Relaxed structures from a DFT study of anatase TiO2; (112) film at +2% biaxial strain

They can include metastable forms, forms that only their symmetry keeps from distorting, and reference structures, such as a clean host or a free molecule. Many lattices were held, and may come from another functional. Learned potentials proposed many of the starting structures, and made any amorphous part.

A crystal, started in the anatase structure (TiO2), relaxed in PBEsol while clamped as a (112) film:
{"group": "C2/c", "cell": {"a": 5.251, "b": 5.438, "c": 5.421, "beta": 116.99}, "sites": [["O", "8f", 0.2084, 0.1188, 0.1617], ["Ti", "4e", 0, 0.1317, 0.75]]}

A crystal, started in the anatase structure (TiO2), relaxed in r2SCAN+rVV10 while clamped as a (112) film:
{"group": "C2/c", "cell": {"a": 5.261, "b": 5.445, "c": 5.41, "beta": 117.09}, "sites": [["O", "8f", 0.2086, 0.1191, 0.1628], ["Ti", "4e", 0, 0.1322, 0.75]]}

A crystal, started in the anatase structure (TiO2), relaxed in LDA while clamped as a (112) film:
{"group": "C2/c", "cell": {"a": 5.21, "b": 5.398, "c": 5.37, "beta": 117.01}, "sites": [["O", "8f", 0.2089, 0.1187, 0.1626], ["Ti", "4e", 0, 0.1321, 0.75]]}
